Relaxed surfaces of CaY3Na3Te7 (R3m)

Miller indices refer to the conventional cell with roughly a = 4.4 Å, c = 78.0 Å. A slab's termination, or an adsorbate's site, needn't be the most stable one. Unless it was free, the lattice is the bulk crystal's, which may come from another functional.

A (0 1 -1 14) slab (4 Ca, 12 Na, 28 Te and 12 Y atoms), relaxed in r2SCAN+rVV10 with the first 28 atoms held:
56
Lattice="4.4247 0 0 0 31.5181 0 0 0 24.9589" pbc="T T F"
Te 0 22.651 10.848
Ca 2.212 29.343 10.805
Te 0 4.673 10.87
Y 2.212 11.527 10.939
Te 0 13.66 10.858
Y 2.212 20.517 10.929
Te 0 0.356 10.998
Y 2.212 2.54 10.951
Na 2.212 7.083 10.98
Te 0 9.345 10.987
Na 2.212 16.072 10.968
Te 0 18.335 10.976
Na 2.212 25.068 10.962
Te 0 27.323 10.965
Te 2.212 2.499 14.026
Te 2.212 11.486 14.013
Te 2.212 20.477 14.003
Ca 0 27.169 13.961
Y 0 0.365 14.107
Na 0 4.909 14.135
Te 2.212 7.171 14.142
Y 0 9.353 14.095
Na 0 13.898 14.124
Te 2.212 16.161 14.132
Y 0 18.343 14.084
Na 0 22.894 14.117
Te 2.212 25.149 14.12
Te 2.212 29.7 14.153
Te 2.212 24.755 7.532
Te 2.212 6.771 7.565
Te 2.212 15.75 7.552
Te 2.212 29.616 7.694
Ca 0 0.091 7.804
Te 2.212 2.555 7.806
Na 0 9.231 7.801
Te 2.212 11.544 7.812
Na 0 18.175 7.797
Te 2.212 20.544 7.789
Na 0 27.102 7.811
Y 0 4.804 7.927
Y 0 13.761 7.912
Y 0 22.741 7.91
Y 2.212 7.103 17.089
Y 2.212 16.089 17.074
Ca 2.212 24.865 17.14
Y 2.212 29.603 17.105
Te 0 0.281 17.193
Te 0 9.252 17.209
Na 2.212 11.809 17.248
Te 0 18.219 17.2
Na 2.212 2.78 17.286
Na 2.212 20.788 17.272
Te 0 5.049 17.434
Te 0 14.025 17.433
Te 0 27.575 17.375
Te 0 22.908 17.49

A (11-20) slab (5 Ca, 15 Na, 35 Te and 15 Y atoms), relaxed in r2SCAN+rVV10:
70
Lattice="7.6639 0 0 2.5546 25.9541 0 0 0 24.1495" pbc="T T F"
Te 5.035 24.654 7.264
Te 7.931 5.446 7.526
Te 2.393 9.712 7.532
Te 7.538 17.103 7.548
Te 2.725 20.319 7.51
Te 5.114 2.225 7.645
Te 5.243 12.936 7.552
Na 4.904 7.829 7.698
Na 2.438 15.2 7.724
Na 7.44 22.568 7.662
Ca 7.612 0.11 7.756
Y 2.64 3.814 8.025
Y 7.654 11.355 8.034
Y 5.132 18.743 8.039
Na 3.865 22.578 9.553
Na 1.3 7.665 9.684
Y 3.835 11.351 9.742
Na 6.393 15.103 9.724
Y 8.967 18.784 9.74
Te 8.894 24.296 9.745
Ca 6.329 25.939 9.705
Y 6.49 3.97 9.76
Te 3.932 5.706 9.885
Te 6.348 9.496 9.915
Te 1.318 13.147 9.936
Te 3.803 16.922 9.934
Te 6.438 20.572 9.924
Te 1.281 2.078 9.996
Te 5.176 2.198 12.075
Y 2.639 3.962 12.075
Te 7.75 5.651 12.075
Na 5.088 7.67 12.075
Te 2.549 9.609 12.075
Y 7.663 11.34 12.075
Te 5.106 13.015 12.075
Na 2.521 15.109 12.075
Te 7.666 17.054 12.075
Y 5.113 18.788 12.075
Te 2.564 20.452 12.075
Na 7.706 22.561 12.075
Te 5.106 24.386 12.075
Ca 10.128 25.818 12.075
Te 1.281 2.078 14.153
Te 6.348 9.496 14.234
Te 1.318 13.147 14.214
Te 3.803 16.922 14.215
Te 6.438 20.572 14.225
Te 3.932 5.706 14.265
Y 6.49 3.97 14.389
Y 3.835 11.351 14.407
Na 6.393 15.103 14.426
Y 8.967 18.784 14.41
Te 8.894 24.296 14.404
Ca 6.329 25.939 14.444
Na 1.3 7.665 14.465
Na 3.865 22.578 14.596
Y 2.64 3.814 16.124
Y 7.654 11.355 16.115
Y 5.132 18.743 16.111
Ca 7.612 0.11 16.393
Na 2.438 15.2 16.426
Te 5.114 2.225 16.504
Na 4.904 7.829 16.451
Na 7.44 22.568 16.487
Te 7.931 5.446 16.623
Te 2.393 9.712 16.617
Te 5.243 12.936 16.598
Te 7.538 17.103 16.602
Te 2.725 20.319 16.639
Te 5.035 24.654 16.886

A (0001) slab (2 Ca, 6 Na, 14 Te and 6 Y atoms), relaxed in r2SCAN+rVV10 with the first 18 atoms held:
28
Lattice="4.4247 0 0 0 7.6639 0 0 0 41.2541" pbc="T T F"
Te 0 0 13
Te 2.212 3.832 13
Na 2.212 1.277 15.055
Na 0 5.109 15.055
Te 0 2.555 16.913
Te 2.212 6.387 16.913
Ca 0 0 18.486
Ca 2.212 3.832 18.486
Te 2.212 1.277 20.68
Te 0 5.109 20.68
Y 0 2.555 22.451
Y 2.212 6.387 22.451
Te 0 0 24.162
Te 2.212 3.832 24.162
Na 2.212 1.277 26.209
Na 0 5.109 26.209
Te 0 2.555 28.075
Te 2.212 6.387 28.075
Na 0 7.631 8.066
Te 2.212 1.324 9.506
Te 0 5.062 9.518
Y 0 2.574 11.286
Y 2.212 6.366 11.252
Y 2.212 3.854 29.842
Y 0 7.644 29.809
Te 2.212 1.231 31.576
Te 0 5.156 31.563
Na 0 2.588 33.013

A (0 1 -1 11) slab (8 Ca, 24 Na, 56 Te and 24 Y atoms), relaxed in r2SCAN+rVV10 with the first 40 atoms held:
112
Lattice="8.8495 0 0 2.2124 29.5132 0 0 0 28.7793" pbc="T T F"
Te 4.425 16.575 12.211
Te 8.849 16.575 12.211
Na 2.212 14.333 12.449
Na 6.637 14.333 12.449
Te 4.425 11.917 12.594
Te 8.849 11.917 12.594
Y 2.212 9.805 12.903
Y 6.637 9.805 12.903
Te 4.425 7.64 13.183
Te 8.849 7.64 13.183
Na 2.212 5.389 13.417
Na 6.637 5.389 13.417
Te 4.425 2.979 13.566
Te 8.849 2.979 13.566
Y 2.212 0.867 13.874
Y 6.637 0.867 13.874
Te 2.212 28.216 14.155
Te 6.637 28.216 14.155
Na 4.425 25.966 14.39
Na 8.849 25.966 14.39
Te 2.212 23.558 14.539
Te 6.637 23.558 14.539
Y 4.425 21.445 14.847
Y 8.849 21.445 14.847
Te 2.212 19.279 15.127
Te 6.637 19.279 15.127
Ca 4.425 16.742 15.206
Ca 8.849 16.742 15.206
Te 2.212 14.751 15.581
Te 6.637 14.751 15.581
Na 4.425 12.508 15.819
Na 8.849 12.508 15.819
Te 2.212 10.093 15.964
Te 6.637 10.093 15.964
Y 4.425 7.98 16.273
Y 8.849 7.98 16.273
Te 2.212 5.815 16.553
Te 6.637 5.815 16.553
Na 4.425 3.564 16.787
Na 8.849 3.564 16.787
Te 2.206 26.99 7.667
Te 6.635 26.991 7.668
Na 8.845 29.066 7.803
Y 4.421 25.15 8.333
Y 8.845 25.107 8.334
Te 2.221 22.884 8.394
Te 6.621 22.884 8.394
Te 2.211 18.461 8.608
Te 6.639 18.461 8.608
Ca 4.424 20.465 8.605
Ca 8.848 20.47 8.6
Te 2.212 13.653 9.063
Te 6.637 13.651 9.063
Na 4.425 15.997 9.077
Na 8.848 15.997 9.076
Y 4.423 11.697 9.664
Y 8.851 11.697 9.664
Te 2.212 9.503 9.771
Te 6.637 9.505 9.77
Te 6.636 4.734 10.002
Te 2.211 4.79 10.038
Na 4.437 7.192 10.039
Na 8.836 7.193 10.039
Y 4.393 2.849 10.634
Y 8.879 2.849 10.634
Te 2.211 0.639 10.727
Te 6.636 0.624 10.688
Na 2.259 27.867 10.854
Na 6.586 27.867 10.855
Te 4.422 25.36 11.29
Te 8.847 25.364 11.29
Y 2.207 23.233 11.498
Y 6.638 23.233 11.498
Ca 2.212 18.518 11.693
Ca 6.637 18.518 11.693
Te 4.423 21.055 11.777
Te 8.848 21.054 11.763
Te 2.213 1.203 16.913
Te 6.637 1.199 16.899
Y 2.218 28.611 17.245
Y 6.632 28.611 17.245
Te 4.425 26.404 17.426
Te 8.85 26.416 17.423
Te 8.85 21.629 17.936
Te 4.425 21.638 17.993
Na 2.16 24.089 17.992
Na 6.69 24.089 17.992
Y 2.189 19.443 18.063
Y 6.661 19.443 18.063
Ca 2.216 14.773 18.615
Ca 6.634 14.773 18.615
Te 4.425 17.484 18.579
Te 8.85 17.453 18.574
Na 2.21 10.751 19.189
Na 6.639 10.751 19.189
Te 4.425 12.868 19.169
Te 8.85 12.874 19.167
Te 4.425 8.21 19.376
Te 8.85 8.21 19.376
Y 2.213 6.079 19.488
Y 6.637 6.078 19.487
Na 2.213 1.856 20.118
Na 6.638 1.858 20.113
Te 4.425 4.076 20.067
Te 8.85 4.076 20.067
Te 2.201 28.908 20.296
Te 6.649 28.908 20.296
Y 4.425 26.747 20.388
Y 8.85 26.719 20.387
Na 4.425 22.834 20.988
Te 2.205 24.814 21.071
Te 6.645 24.814 21.071
